Relaxed structures: F-43m ScNiSb(110) on Fddd InOF(101)

2 cells of ScNiSb(110) on 1 of InOF(101), with [001] along [10-1]; the film is strained by +2.3% and −2.2% in the plane and +0.1% along its normal. The learned potential PET-MAD placed the film on the substrate, for up to three pairs of terminations. DFT then relaxed up to 6 Å on each side of the interface, with the rest of the substrate held and the rest of the film rigid, and the same atoms of each slab alone.

The interface (28 F, 28 In, 22 Ni, 28 O, 22 Sb and 22 Sc atoms), relaxed in r2SCAN+rVV10:
150
Lattice="6.2058 0 0 0 8.3899 0 0 0 56" pbc="T T F"
F 1.407 7.461 6.529
O 1.524 2.11 7.116
O 4.692 8.335 7.142
F 4.142 5.061 7.48
F 0.924 5.066 7.559
In 2.68 0.334 7.732
In 5.905 6.764 7.789
In 2.551 3.737 7.919
In 5.845 1.601 7.961
O 3.877 2.126 8.587
O 0.791 0.035 8.789
F 3.122 7.164 9.203
F 0.128 3.18 9.345
O 5.745 6.26 9.898
O 2.623 4.21 9.976
In 3.798 2.514 10.747
F 2.329 0.997 10.839
F 5.34 1.059 10.772
In 0.668 4.62 10.81
In 3.789 5.898 10.753
In 0.7 7.971 10.797
O 4.914 4.21 11.563
O 1.826 6.287 11.573
F 1.24 3.146 12.222
F 4.343 7.341 12.222
O 0.642 0 12.879
O 3.745 2.098 12.879
In 4.895 0.418 13.672
In 1.792 1.679 13.672
In 4.895 3.776 13.672
F 0.24 5.244 13.672
F 3.343 5.244 13.672
In 1.792 6.711 13.672
O 2.942 0 14.464
O 6.045 2.098 14.464
F 2.344 3.146 15.122
F 5.447 7.341 15.122
O 4.848 4.195 15.779
O 1.745 6.292 15.779
F 1.344 1.049 16.572
F 4.447 1.049 16.572
In 5.998 2.516 16.572
In 2.895 4.613 16.572
In 5.998 5.874 16.572
In 2.895 7.971 16.572
O 0.943 4.195 17.365
O 4.045 6.292 17.365
F 3.447 3.146 18.022
F 0.344 7.341 18.022
O 2.849 0 18.679
O 5.952 2.098 18.679
In 0.896 0.418 19.472
In 3.999 1.679 19.472
In 0.896 3.776 19.472
F 2.447 5.244 19.472
F 5.55 5.244 19.472
In 3.999 6.711 19.472
O 5.149 0 20.265
O 2.046 2.098 20.265
F 4.551 3.146 20.922
F 1.448 7.341 20.922
O 0.852 4.186 21.567
O 3.974 6.273 21.572
F 0.542 0.988 22.239
In 2.021 5.83 22.305
In 5.202 7.942 22.334
In 2 2.555 22.37
In 5.106 4.575 22.438
F 3.452 0.876 22.551
O 0.068 6.28 23.12
O 3.154 4.239 23.286
F 5.553 2.892 23.618
F 2.554 7.018 23.987
O 1.877 2.128 24.406
O 5.191 8.362 24.44
In 3.167 0.483 24.872
F 0.795 4.664 24.959
In 0.227 6.71 25.239
In 0.021 1.683 25.294
In 2.811 3.9 25.465
F 4.426 5.86 25.708
O 4.187 2.118 25.845
O 1.447 8.327 26.003
F 4.04 8.169 27.026
Sc 3.881 6.155 27.674
Sc 3.864 2.022 27.791
Ni 2.051 8.319 27.932
Ni 2.33 4.129 27.998
Sb 0.773 6.114 28.048
Sb 0.777 2.145 28.05
Ni 5.291 2.003 30.087
Sb 3.773 4.125 30.063
Ni 5.274 6.233 30.06
Sc 0.6 8.316 30.06
Sb 3.689 8.3 30.08
Sc 0.662 4.122 30.151
Sb 0.629 2.008 32.243
Sc 3.746 2.03 32.216
Ni 2.195 4.12 32.249
Sb 0.622 6.231 32.237
Sc 3.744 6.205 32.218
Ni 2.194 8.311 32.219
Ni 5.292 2.021 34.375
Sc 0.636 4.119 34.376
Sb 3.729 4.118 34.374
Ni 5.292 6.216 34.375
Sc 0.636 8.314 34.376
Sb 3.729 8.313 34.374
Sb 0.626 2.02 36.521
Sc 3.738 2.021 36.523
Ni 2.189 4.119 36.522
Sb 0.626 6.215 36.521
Sc 3.738 6.216 36.523
Ni 2.189 8.313 36.522
Ni 5.292 2.021 38.67
Sc 0.636 4.119 38.67
Sb 3.729 4.118 38.668
Ni 5.292 6.216 38.67
Sc 0.636 8.314 38.67
Sb 3.729 8.313 38.668
Sb 0.626 2.02 40.815
Sc 3.738 2.021 40.817
Ni 2.189 4.119 40.817
Sb 0.626 6.215 40.815
Sc 3.738 6.216 40.817
Ni 2.189 8.313 40.817
Ni 5.292 2.021 42.964
Sc 0.636 4.119 42.964
Sb 3.729 4.118 42.962
Ni 5.292 6.216 42.964
Sc 0.636 8.314 42.964
Sb 3.729 8.313 42.962
Sb 0.625 2.02 45.093
Sc 3.741 2.021 45.09
Ni 2.188 4.116 45.089
Sb 0.625 6.215 45.093
Sc 3.741 6.216 45.09
Ni 2.188 8.311 45.089
Ni 5.285 2.019 47.215
Sb 3.744 4.118 47.222
Ni 5.285 6.214 47.215
Sb 3.744 8.313 47.222
Sc 0.629 4.117 47.258
Sc 0.629 8.312 47.258
Ni 2.116 4.114 49.19
Ni 2.116 8.309 49.19
Sc 3.71 2.022 49.325
Sc 3.71 6.217 49.325
Sb 0.62 2.018 49.508
Sb 0.62 6.213 49.508

The strained slab of F-43m ScNiSb(110) alone (22 Ni, 22 Sb and 22 Sc atoms), relaxed in r2SCAN+rVV10:
66
Lattice="6.2058 0 0 0 8.3899 0 0 0 35.84" pbc="T T F"
Sb 0.622 2.014 7.086
Sb 0.622 6.209 7.086
Sc 3.719 2.015 7.254
Sc 3.719 6.209 7.254
Ni 2.169 4.111 7.398
Ni 2.169 8.306 7.398
Ni 5.273 2.014 9.35
Sc 0.664 4.112 9.32
Sb 3.781 4.112 9.349
Ni 5.273 6.209 9.35
Sc 0.664 8.307 9.32
Sb 3.781 8.307 9.348
Sb 0.657 2.014 11.478
Sc 3.768 2.014 11.484
Ni 2.225 4.112 11.493
Sb 0.657 6.209 11.478
Sc 3.768 6.209 11.484
Ni 2.225 8.307 11.493
Ni 5.328 2.015 13.627
Sc 0.672 4.112 13.627
Sb 3.766 4.112 13.625
Ni 5.328 6.21 13.627
Sc 0.672 8.307 13.627
Sb 3.766 8.306 13.625
Sb 0.663 2.014 15.772
Sc 3.775 2.015 15.774
Ni 2.225 4.112 15.774
Sb 0.663 6.209 15.772
Sc 3.775 6.21 15.774
Ni 2.225 8.307 15.774
Ni 5.328 2.015 17.921
Sc 0.672 4.112 17.921
Sb 3.766 4.112 17.919
Ni 5.328 6.21 17.921
Sc 0.672 8.307 17.921
Sb 3.766 8.306 17.919
Sb 0.663 2.014 20.067
Sc 3.775 2.015 20.069
Ni 2.225 4.112 20.068
Sb 0.663 6.209 20.067
Sc 3.775 6.21 20.069
Ni 2.225 8.307 20.068
Ni 5.328 2.015 22.216
Sc 0.672 4.112 22.216
Sb 3.766 4.112 22.214
Ni 5.328 6.21 22.216
Sc 0.672 8.307 22.216
Sb 3.766 8.306 22.214
Sb 0.661 2.014 24.344
Sc 3.777 2.015 24.341
Ni 2.225 4.109 24.34
Sb 0.661 6.208 24.344
Sc 3.777 6.21 24.341
Ni 2.225 8.304 24.34
Ni 5.322 2.013 26.466
Sc 0.666 4.111 26.509
Sb 3.78 4.112 26.473
Ni 5.322 6.208 26.466
Sc 0.666 8.306 26.509
Sb 3.78 8.307 26.473
Ni 2.152 4.108 28.442
Ni 2.152 8.303 28.442
Sc 3.747 2.016 28.576
Sc 3.747 6.211 28.576
Sb 0.657 2.012 28.76
Sb 0.657 6.207 28.76
